Relaxed structures: Fm-3m Ag(111) on Pmn21 Cu3PSe4(010)

14 cells of Ag(111) on 2 of Cu3PSe4(010), with [2-31] along [100]; the film is strained by +0.0% and −3.9% in the plane and +1.7% along its normal. The learned potential PET-MAD placed the film on the substrate, for up to three pairs of terminations. DFT then relaxed up to 6 Å on each side of the interface, with the rest of the substrate held and the rest of the film rigid, and the same atoms of each slab alone.

The interface (Ag70Cu48P16Se64), relaxed in r2SCAN+rVV10:
198
Lattice="0 7.6379 0 -12.713 0 0 0 0 50.4" pbc="T T F"
Se -7.018 2.011 7.035
Se -0.661 2.011 7.035
Se -7.027 5.642 7.043
Se -0.671 5.642 7.043
Se -10.398 3.816 7.935
Se -4.042 3.816 7.935
Cu -9.119 1.846 7.964
Cu -2.763 1.846 7.964
Cu -9.131 5.785 7.964
Cu -2.774 5.785 7.964
P -12.667 3.826 8.171
P -6.31 3.826 8.171
Cu -6.596 0.007 8.328
Cu -0.239 0.007 8.328
Se -10.415 -0.001 8.528
Se -4.058 -0.001 8.528
Cu -9.511 3.82 10.187
Cu -3.155 3.82 10.187
Se -7.106 3.821 10.307
Se -0.749 3.821 10.307
P -9.52 0.001 10.587
Se -7.252 -0.001 10.621
P -3.164 0.001 10.587
Se -0.895 -0.001 10.621
Cu -12.626 1.963 11.516
Cu -6.269 1.963 11.516
Cu -12.626 5.675 11.521
Cu -6.27 5.675 11.521
Se -10.257 1.857 11.609
Se -3.9 1.857 11.609
Se -10.257 5.781 11.609
Se -3.9 5.781 11.609
Se -7.079 1.962 13.767
Se -0.722 1.962 13.767
Se -7.079 5.676 13.767
Se -0.722 5.676 13.767
Cu -9.443 1.874 13.867
Cu -3.087 1.874 13.867
Cu -9.443 5.764 13.867
Cu -3.087 5.764 13.867
Se -10.425 3.819 14.812
Se -4.069 3.819 14.812
P -12.692 3.819 14.858
P -6.335 3.819 14.858
Cu -12.712 0 14.992
Cu -6.355 0 14.992
Se -10.313 0 15.05
Se -3.957 0 15.05
Cu -9.533 3.819 17.024
Se -7.135 3.819 16.965
Cu -3.177 3.819 17.024
Se -0.778 3.819 16.965
P -9.513 0 17.158
Se -7.247 0 17.203
P -3.157 0 17.158
Se -0.891 0 17.203
Cu -12.622 1.945 18.149
Cu -6.265 1.945 18.149
Cu -12.622 5.693 18.149
Cu -6.265 5.693 18.149
Se -10.257 1.857 18.248
Se -3.9 1.857 18.248
Se -10.257 5.781 18.248
Se -3.9 5.781 18.248
Se -7.079 1.962 20.406
Se -0.722 1.962 20.406
Se -7.079 5.676 20.406
Se -0.722 5.676 20.406
Cu -9.443 1.874 20.506
Cu -3.087 1.874 20.506
Cu -9.443 5.764 20.506
Cu -3.087 5.764 20.506
P -12.692 3.819 21.497
Se -10.425 3.819 21.451
P -6.335 3.819 21.497
Se -4.069 3.819 21.451
Cu -12.712 0 21.631
Cu -6.355 0 21.631
Se -10.313 0 21.689
Se -3.957 0 21.689
Se -7.135 3.819 23.605
Se -0.778 3.819 23.605
Cu -9.533 3.819 23.663
Cu -3.177 3.819 23.663
P -9.513 0 23.797
Se -7.247 0 23.842
P -3.157 0 23.797
Se -0.891 0 23.842
Cu -12.622 1.945 24.788
Cu -6.265 1.945 24.788
Cu -12.622 5.693 24.788
Cu -6.265 5.693 24.788
Se -10.257 1.857 24.887
Se -3.9 1.857 24.887
Se -10.257 5.781 24.887
Se -3.9 5.781 24.887
Cu -9.42 1.905 27.12
Cu -3.053 1.911 27.117
Se -7.063 1.977 27.051
Se -0.698 1.962 27.066
Cu -9.421 5.709 27.121
Se -7.066 5.663 27.056
Cu -3.054 5.728 27.117
Se -0.694 5.675 27.054
Se -10.392 3.806 28.13
Se -4.056 3.822 28.084
Se -3.912 0.001 28.214
P -12.675 3.823 28.179
P -6.335 3.819 28.21
Se -10.29 7.625 28.208
Cu -6.301 7.636 28.193
Cu -12.684 7.63 28.276
Cu -9.445 3.688 30.318
Cu -3.139 3.916 30.263
Se -0.768 3.897 30.344
P -9.508 7.632 30.313
P -3.128 7.63 30.323
Se -7.223 0.068 30.384
Se -7.073 3.817 30.44
Se -0.842 0.005 30.499
Se -3.837 1.895 31.399
Se -10.183 5.725 31.423
Se -10.365 1.804 31.515
Se -3.995 5.821 31.469
Cu -6.234 1.865 31.613
Cu -0.089 2.009 31.594
Cu -12.585 5.733 31.6
Cu -6.439 5.854 31.6
Ag -0.236 3.904 33.65
Ag -6.604 0.085 33.72
Ag -2.043 1.729 33.696
Ag -8.386 5.551 33.688
Ag -7.517 2.829 33.764
Ag -2.949 4.441 33.821
Ag -1.15 6.624 33.798
Ag -9.318 0.664 33.861
Ag -12.069 1.182 33.94
Ag -4.808 2.271 33.922
Ag -10.236 3.407 33.89
Ag -5.706 4.952 33.923
Ag -11.156 6.116 33.92
Ag -3.876 7.175 33.905
Ag -10.878 0.052 36.244
Ag -0.91 0.588 36.2
Ag -3.608 1.126 36.214
Ag -6.354 1.672 36.201
Ag -9.062 2.235 36.219
Ag -11.796 2.795 36.237
Ag -1.796 3.307 36.16
Ag -4.512 3.866 36.241
Ag -7.266 4.412 36.215
Ag -9.962 4.962 36.219
Ag -12.708 5.491 36.197
Ag -2.707 6.039 36.22
Ag -5.446 6.607 36.225
Ag -8.16 7.133 36.161
Ag -2.439 0.007 38.593
Ag -5.163 0.552 38.593
Ag -7.887 1.098 38.593
Ag -10.612 1.643 38.593
Ag -0.623 2.189 38.593
Ag -3.347 2.734 38.593
Ag -6.071 3.28 38.593
Ag -8.795 3.826 38.593
Ag -11.52 4.371 38.593
Ag -1.531 4.917 38.593
Ag -4.255 5.462 38.593
Ag -6.979 6.008 38.593
Ag -9.703 6.553 38.593
Ag -12.428 7.099 38.593
Ag -9.424 0.518 40.975
Ag -12.148 1.063 40.975
Ag -2.159 1.609 40.975
Ag -4.883 2.155 40.975
Ag -7.608 2.7 40.975
Ag -10.332 3.246 40.975
Ag -0.343 3.791 40.975
Ag -3.067 4.337 40.975
Ag -5.791 4.882 40.975
Ag -8.516 5.428 40.975
Ag -11.24 5.974 40.975
Ag -1.251 6.519 40.975
Ag -3.975 7.065 40.975
Ag -6.699 7.61 40.975
Ag -0.964 0.491 43.384
Ag -3.688 1.036 43.384
Ag -6.413 1.582 43.384
Ag -9.137 2.127 43.384
Ag -11.861 2.673 43.384
Ag -1.872 3.219 43.384
Ag -4.596 3.764 43.384
Ag -7.321 4.31 43.384
Ag -10.045 4.855 43.384
Ag -0.056 5.401 43.384
Ag -2.78 5.946 43.384
Ag -5.505 6.492 43.384
Ag -8.229 7.037 43.384
Ag -10.953 7.583 43.384

The strained slab of Fm-3m Ag(111) alone (Ag70), relaxed in r2SCAN+rVV10:
70
Lattice="0 7.6379 0 -12.713 0 0 0 0 23.04" pbc="T T F"
Ag -6.614 0.083 6.763
Ag -9.338 0.628 6.762
Ag -12.062 1.174 6.763
Ag -2.074 1.72 6.763
Ag -4.798 2.265 6.763
Ag -7.522 2.811 6.762
Ag -10.246 3.356 6.762
Ag -0.258 3.902 6.763
Ag -2.982 4.447 6.762
Ag -5.706 4.993 6.763
Ag -8.43 5.538 6.763
Ag -11.155 6.084 6.763
Ag -1.166 6.63 6.762
Ag -3.89 7.176 6.762
Ag -10.881 0.045 9.146
Ag -0.892 0.591 9.145
Ag -3.617 1.137 9.146
Ag -6.341 1.682 9.145
Ag -9.065 2.227 9.145
Ag -11.789 2.773 9.145
Ag -1.8 3.319 9.145
Ag -4.525 3.865 9.146
Ag -7.249 4.41 9.145
Ag -9.973 4.956 9.146
Ag -12.697 5.501 9.145
Ag -2.708 6.047 9.145
Ag -5.433 6.592 9.145
Ag -8.157 7.138 9.145
Ag -2.432 0.004 11.52
Ag -5.156 0.55 11.52
Ag -7.88 1.096 11.52
Ag -10.605 1.641 11.52
Ag -0.616 2.187 11.52
Ag -3.34 2.732 11.52
Ag -6.064 3.278 11.52
Ag -8.789 3.823 11.52
Ag -11.513 4.369 11.52
Ag -1.524 4.915 11.52
Ag -4.248 5.46 11.52
Ag -6.972 6.006 11.52
Ag -9.697 6.551 11.52
Ag -12.421 7.097 11.52
Ag -9.417 0.516 13.903
Ag -12.141 1.061 13.903
Ag -2.152 1.607 13.903
Ag -4.877 2.152 13.903
Ag -7.601 2.698 13.903
Ag -10.325 3.244 13.903
Ag -0.336 3.789 13.903
Ag -3.06 4.335 13.903
Ag -5.785 4.88 13.903
Ag -8.509 5.426 13.903
Ag -11.233 5.971 13.903
Ag -1.244 6.517 13.903
Ag -3.968 7.062 13.903
Ag -6.693 7.608 13.903
Ag -0.957 0.488 16.312
Ag -3.682 1.034 16.312
Ag -6.406 1.58 16.312
Ag -9.13 2.125 16.312
Ag -11.854 2.671 16.312
Ag -1.865 3.216 16.312
Ag -4.59 3.762 16.312
Ag -7.314 4.307 16.312
Ag -10.038 4.853 16.312
Ag -0.049 5.399 16.312
Ag -2.773 5.944 16.312
Ag -5.498 6.49 16.312
Ag -8.222 7.035 16.312
Ag -10.946 7.581 16.312
